Crystal record: WVF6Cl2 (Fm-3m)

WVF6Cl2 was derived from MoVF6Cl2 (Fm-3m; itself a randomly generated crystal) by replacing Mo by W.

Structure relaxed by PBE in the program GPAW. Also run on that structure: LAK (VASP). Relaxed separately: the machine-learned potential PET-OMat-S.

Computing times, on virtual CPUs of a shared server
Method | k-points | One run
PBE (GPAW) | 7×7×7 | 97 s on 8 CPUs
LAK (VASP) | 7×7×7 | not given
PET-OMat-S | n/a | under 1 s on 1 CPU
One run is the wall time to compute the 10-atom cell from scratch, at fixed geometry with those k-points, plus any analysis of its bands, orbitals and charges, which differs between methods.

A machine-learned potential finds that this structure, once disturbed, distorts and gains at least 140 meV per atom. Spin-orbit coupling is left out of the properties listed below, though the crystal holds W. The spins were started parallel, and another order may lie lower.

Property | PBE | PET-OMat-S | LAK
Band gap (eV) | 0.04 | n/a | 0.33
Formation energy (eV/atom) | −1.740 | n/a | n/a
Spin moment per atom (μB) | 0.30 | n/a | 0.30
Volume per atom (Å³) | 14.32 | 15.16 | n/a

The PBE gap is so narrow that the bands may be crossed or inverted.

At 0 K, PET-OMat-S finds it unstable against strain.

The crystal is cubic (Fm-3m). Its primitive cell in extended XYZ format, in Å:
10
Lattice="0 4.152 4.152 4.152 0 4.152 4.152 4.152 0" pbc="T T T"
F 2.257 4.152 4.152
F 4.152 4.152 6.047
F 4.152 2.257 4.152
F 4.152 6.047 4.152
F 6.047 4.152 4.152
F 4.152 4.152 2.257
Cl 2.076 2.076 2.076
Cl 6.228 6.228 6.228
V 0 0 0
W 4.152 4.152 4.152